Relaxed structures: I4/mmm TiAl3(001) on Pm-3m ZrIr3(100)

1 cell of TiAl3(001) on 1 of ZrIr3(100), with [010] along [010]; the film is strained by +3.3% and +3.3% in the plane and −1.5% along its normal. The learned potential PET-MAD placed the film on the substrate, for up to three pairs of terminations. DFT then relaxed up to 6 Å on each side of the interface, with the rest of the substrate held and the rest of the film rigid, and the same atoms of each slab alone.

The interface (9 Al, 9 Ir, 3 Ti and 3 Zr atoms), relaxed in r2SCAN+rVV10:
24
Lattice="3.9427 0 0 0 3.9427 0 0 0 35.84" pbc="T T F"
Zr 0.004 3.942 6.916
Ir 1.975 1.968 6.966
Ir 1.973 0 8.858
Ir 0.003 1.969 8.858
Ir 1.971 1.971 10.833
Zr 3.941 0.001 10.875
Ir 1.97 0 12.813
Ir 3.942 1.971 12.813
Zr 3.942 0 14.744
Ir 1.97 1.971 14.819
Ir 1.971 0 16.797
Ir 3.942 1.971 16.797
Ti 3.941 0 18.502
Al 1.97 1.971 18.502
Al 1.97 0 20.703
Al 3.941 1.972 20.703
Al 3.941 0 22.829
Ti 1.97 1.972 22.81
Al 1.969 0.001 24.923
Al 3.942 1.972 24.923
Al 1.97 1.973 26.968
Ti 3.941 3.942 27.052
Al 1.968 0.003 29.024
Al 0.001 1.972 29.023

The strained slab of I4/mmm TiAl3(001) alone (9 Al and 3 Ti atoms), relaxed in r2SCAN+rVV10:
12
Lattice="3.9427 0 0 0 3.9427 0 0 0 24" pbc="T T F"
Al 1.969 1.97 6.777
Ti 3.941 3.942 6.854
Al 3.94 1.971 8.898
Al 1.969 3.942 8.898
Ti 1.969 1.971 11.037
Al 3.94 3.942 10.992
Al 1.968 0 13.122
Al 3.941 1.971 13.122
Al 1.969 1.973 15.166
Ti 3.94 3.941 15.251
Al 1.967 0.002 17.223
Al 3.942 1.971 17.222

The interface (9 Al, 9 Ir, 3 Ti and 3 Zr atoms), relaxed in r2SCAN+rVV10:
24
Lattice="3.9427 0 0 0 3.9427 0 0 0 35.84" pbc="T T F"
Zr 0.004 3.942 6.945
Ir 1.975 1.968 6.996
Ir 1.973 0 8.887
Ir 0.003 1.969 8.887
Zr 3.941 0.001 10.904
Ir 1.971 1.971 10.862
Ir 1.97 0 12.837
Ir 3.942 1.971 12.844
Zr 3.942 0 14.797
Ir 1.971 1.971 14.839
Ir 1.971 0 16.74
Ir 3.942 1.971 16.866
Al 3.942 0 18.374
Al 1.971 1.972 18.402
Ti 3.942 1.972 20.426
Al 1.971 0 20.485
Al 3.942 0.001 22.555
Al 1.971 1.972 22.557
Ti 1.971 0 24.652
Al 3.942 1.973 24.713
Al 0.001 0.001 26.829
Al 1.971 1.973 26.828
Ti 3.94 1.97 28.842
Al 1.97 3.941 28.942

The strained slab of I4/mmm TiAl3(001) alone (9 Al and 3 Ti atoms), relaxed in r2SCAN+rVV10:
12
Lattice="3.9427 0 0 0 3.9427 0 0 0 24" pbc="T T F"
Al 0.003 0.002 6.778
Al 1.974 1.974 6.778
Ti 0.002 1.974 8.727
Al 1.974 0.003 8.844
Al 0.002 0.003 10.859
Al 1.973 1.974 10.859
Ti 1.973 0.003 12.934
Al 0.001 1.975 12.995
Al 0.002 0.004 15.11
Al 1.972 1.975 15.11
Ti 3.942 1.972 17.124
Al 1.972 0 17.224
